Relaxed structures from a DFT study of Cr on Cu's site at the 1/2⟨110⟩ edge dislocation in Cu (Fm-3m)

They can include metastable forms and reference structures, such as a clean host or a free molecule. Learned potentials proposed many of the starting structures, and made any amorphous part.

The defect in the perfect supercell (CrCu287, net moment 3.4 μB), relaxed in PBEsol with the first 48 atoms held:
288
Lattice="20.1574 0 0 10.0787 18.5157 0 0 0 8.7284" pbc="T T T"
Cu 5.039 6.172 0
Cu 7.559 6.172 0
Cu 10.079 6.172 0
Cu 12.598 6.172 0
Cu 8.819 2.057 0.727
Cu 16.378 8.229 0.727
Cu 18.898 8.229 0.727
Cu 21.417 8.229 0.727
Cu 18.898 14.401 0.727
Cu 7.559 4.115 1.455
Cu 10.079 4.115 1.455
Cu 17.638 10.287 1.455
Cu 20.157 10.287 1.455
Cu 8.819 0 2.182
Cu 6.299 6.172 2.182
Cu 8.819 6.172 2.182
Cu 11.339 6.172 2.182
Cu 18.898 12.344 2.182
Cu 15.118 8.229 2.91
Cu 17.638 8.229 2.91
Cu 20.157 8.229 2.91
Cu 22.677 8.229 2.91
Cu 8.819 4.115 3.637
Cu 18.898 10.287 3.637
Cu 5.039 6.172 4.364
Cu 7.559 6.172 4.364
Cu 10.079 6.172 4.364
Cu 12.598 6.172 4.364
Cu 8.819 2.057 5.092
Cu 16.378 8.229 5.092
Cu 18.898 8.229 5.092
Cu 21.417 8.229 5.092
Cu 18.898 14.401 5.092
Cu 7.559 4.115 5.819
Cu 10.079 4.115 5.819
Cu 17.638 10.287 5.819
Cu 20.157 10.287 5.819
Cu 8.819 0 6.546
Cu 6.299 6.172 6.546
Cu 8.819 6.172 6.546
Cu 11.339 6.172 6.546
Cu 18.898 12.344 6.546
Cu 15.118 8.229 7.274
Cu 17.638 8.229 7.274
Cu 20.157 8.229 7.274
Cu 22.677 8.229 7.274
Cu 8.819 4.115 8.001
Cu 18.898 10.287 8.001
Cu 0.013 0.021 0.005
Cu 2.527 0.004 0.002
Cu 5.043 0.001 0.001
Cu 7.56 0.001 0
Cu 10.078 0.001 0.001
Cu 12.595 0.001 0.001
Cu 15.11 0.003 0.003
Cu 17.626 0.02 0.005
Cu 15.118 6.172 -0.001
Cu 17.637 6.174 -0.001
Cu 20.158 6.173 -0.001
Cu 22.677 6.172 -0.001
Cu 7.559 12.336 0.004
Cu 10.08 12.336 0.004
Cu 12.599 12.344 0
Cu 15.12 12.344 0
Cu 17.639 12.343 0
Cu 20.158 12.344 -0.001
Cu 22.677 12.343 0
Cu 25.198 12.344 0
Cu 1.268 2.07 0.73
Cu 3.783 2.059 0.729
Cu 6.3 2.058 0.728
Cu 11.337 2.058 0.728
Cu 13.855 2.059 0.728
Cu 16.37 2.069 0.73
Cu 18.897 2.067 0.725
Cu 6.299 8.229 0.729
Cu 8.819 8.227 0.729
Cu 11.339 8.229 0.729
Cu 13.859 8.229 0.728
Cu 23.936 8.229 0.728
Cu 8.82 14.382 0.743
Cu 11.338 14.403 0.727
Cu 13.86 14.401 0.726
Cu 16.38 14.401 0.727
Cu 21.417 14.401 0.727
Cu 23.937 14.401 0.727
Cu 26.459 14.403 0.727
Cu 2.523 4.121 1.456
Cu 5.04 4.115 1.455
Cu 12.597 4.115 1.456
Cu 15.114 4.12 1.456
Cu 17.637 4.118 1.453
Cu 20.158 4.118 1.454
Cu 7.559 10.284 1.458
Cu 10.079 10.284 1.458
Cu 12.599 10.286 1.455
Cu 15.119 10.287 1.455
Cu 22.677 10.287 1.455
Cu 25.197 10.286 1.456
Cu 10.093 16.459 1.474
Cu 12.609 16.46 1.453
Cu 15.123 16.459 1.457
Cu 17.639 16.459 1.455
Cu 20.156 16.458 1.455
Cu 22.673 16.459 1.457
Cu 25.187 16.459 1.453
Cu 27.706 16.458 1.474
Cu 1.267 0.004 2.184
Cu 3.784 0.002 2.184
Cu 6.301 0.001 2.183
Cu 11.337 0.001 2.183
Cu 13.854 0.001 2.185
Cu 16.372 0.003 2.184
Cu 18.897 0 2.175
Cu 3.781 6.174 2.183
Cu 13.857 6.174 2.183
Cu 16.378 6.173 2.182
Cu 18.898 6.175 2.18
Cu 21.418 6.173 2.182
Cu 8.819 12.333 2.194
Cu 11.339 12.344 2.184
Cu 13.859 12.345 2.181
Cu 16.379 12.344 2.181
Cu 21.417 12.344 2.181
Cu 23.937 12.344 2.182
Cu 26.457 12.344 2.184
Cu 2.522 2.059 2.91
Cu 5.041 2.059 2.911
Cu 7.56 2.058 2.91
Cu 10.078 2.058 2.91
Cu 12.596 2.058 2.911
Cu 15.115 2.058 2.91
Cu 17.637 2.058 2.905
Cu 20.157 2.058 2.905
Cu 5.04 8.23 2.91
Cu 7.559 8.228 2.91
Cu 10.079 8.228 2.911
Cu 12.598 8.23 2.911
Cu 10.081 14.399 2.917
Cu 12.601 14.401 2.908
Cu 15.121 14.401 2.908
Cu 17.639 14.401 2.909
Cu 20.157 14.401 2.909
Cu 22.676 14.4 2.908
Cu 25.195 14.401 2.909
Cu 27.716 14.399 2.918
Cu 3.78 4.115 3.638
Cu 6.3 4.115 3.638
Cu 11.338 4.115 3.638
Cu 13.857 4.114 3.638
Cu 16.378 4.114 3.636
Cu 18.897 4.12 3.632
Cu 21.417 4.114 3.635
Cu 6.3 10.286 3.639
Cu 8.819 10.281 3.643
Cu 11.339 10.287 3.638
Cu 13.86 10.287 3.636
Cu 16.379 10.286 3.636
Cu 21.417 10.286 3.636
Cu 23.936 10.286 3.636
Cu 11.354 16.458 3.638
Cu 13.864 16.459 3.637
Cu 16.381 16.458 3.637
Cu 18.898 16.458 3.637
Cu 21.415 16.459 3.637
Cu 23.932 16.458 3.637
Cu 26.442 16.458 3.637
Cu 28.977 16.458 3.637
Cu 0.001 0.002 4.356
Cu 2.522 0 4.366
Cu 5.041 0.001 4.366
Cu 7.56 0.001 4.364
Cu 10.078 0 4.364
Cu 12.596 0 4.366
Cu 15.116 -0.001 4.367
Cu 17.636 0.002 4.357
Cu 15.118 6.171 4.364
Cu 17.637 6.173 4.363
Cu 20.158 6.173 4.363
Cu 22.677 6.171 4.364
Cu 7.559 12.343 4.37
Cu 10.08 12.342 4.37
Cu 12.601 12.343 4.364
Cu 15.12 12.343 4.363
Cu 17.639 12.343 4.364
Cu 20.157 12.343 4.364
Cu 22.675 12.342 4.363
Cu 25.194 12.342 4.364
Cu 1.259 2.057 5.09
Cu 3.78 2.057 5.093
Cu 6.3 2.058 5.093
Cu 11.337 2.058 5.093
Cu 13.858 2.056 5.093
Cu 16.378 2.056 5.091
Cu 18.897 2.067 5.081
Cu 6.299 8.228 5.092
Cu 8.819 8.226 5.094
Cu 11.339 8.228 5.092
Cu 13.86 8.227 5.091
Cu 23.935 8.227 5.091
Cu 8.82 14.401 5.1
Cu 11.345 14.398 5.091
Cu 13.863 14.4 5.09
Cu 16.38 14.4 5.091
Cu 21.416 14.4 5.09
Cu 23.933 14.399 5.09
Cu 26.45 14.397 5.091
Cu 2.52 4.114 5.819
Cu 5.039 4.114 5.819
Cu 12.598 4.114 5.819
Cu 15.117 4.114 5.819
Cu 17.637 4.117 5.816
Cu 20.157 4.117 5.816
Cu 7.559 10.283 5.821
Cu 10.08 10.283 5.821
Cu 12.603 10.281 5.818
Cu 15.12 10.286 5.819
Cu 22.676 10.286 5.819
Cu 25.193 10.28 5.818
Cu 10.09 16.459 5.801
Cu 12.608 16.457 5.821
Cu 15.123 16.458 5.817
Cu 17.639 16.459 5.819
Cu 20.157 16.458 5.819
Cu 22.673 16.458 5.817
Cu 25.186 16.456 5.822
Cu 27.703 16.457 5.802
Cu 3.779 0 6.548
Cu 6.3 0 6.547
Cu 11.337 0 6.547
Cu 13.857 -0.001 6.548
Cu 18.897 0.018 6.532
Cu 3.78 6.172 6.546
Cu 13.858 6.172 6.546
Cu 16.378 6.172 6.545
Cu 18.898 6.173 6.545
Cu 21.417 6.172 6.545
Cu 8.819 12.334 6.55
Cu 11.347 12.332 6.545
Cu 13.862 12.342 6.546
Cu 16.379 12.344 6.546
Cu 21.416 12.343 6.545
Cu 23.934 12.342 6.546
Cu 26.449 12.331 6.544
Cu 11.336 18.514 6.547
Cu 26.457 18.513 6.548
Cu 2.519 2.057 7.274
Cu 5.04 2.058 7.274
Cu 7.559 2.058 7.274
Cu 10.078 2.058 7.274
Cu 12.597 2.057 7.274
Cu 15.118 2.057 7.274
Cu 17.637 2.065 7.27
Cu 20.158 2.064 7.27
Cu 5.039 8.228 7.275
Cu 7.559 8.227 7.275
Cu 10.079 8.227 7.275
Cu 12.599 8.229 7.275
Cu 10.091 14.38 7.269
Cu 12.607 14.398 7.272
Cu 15.122 14.4 7.273
Cu 17.639 14.4 7.273
Cu 20.157 14.4 7.273
Cu 22.674 14.4 7.273
Cu 25.189 14.397 7.272
Cu 27.704 14.379 7.269
Cu 3.78 4.115 8.001
Cu 6.299 4.115 8.001
Cu 11.338 4.115 8.001
Cu 13.857 4.115 8.001
Cu 16.377 4.117 8
Cu 18.897 4.12 7.999
Cu 21.417 4.117 8
Cu 6.299 10.284 8.003
Cu 8.819 10.28 8.004
Cu 11.34 10.284 8.003
Cu 13.859 10.286 8.001
Cu 16.379 10.286 8.001
Cu 21.417 10.286 8.001
Cu 23.937 10.286 8.002
Cu 11.364 16.459 8.002
Cu 13.876 16.459 8.001
Cu 16.384 16.459 8.001
Cu 18.898 16.459 8.001
Cu 21.411 16.458 8.002
Cu 23.919 16.458 8.001
Cu 26.432 16.458 8.001
Cr 28.977 16.458 8.002
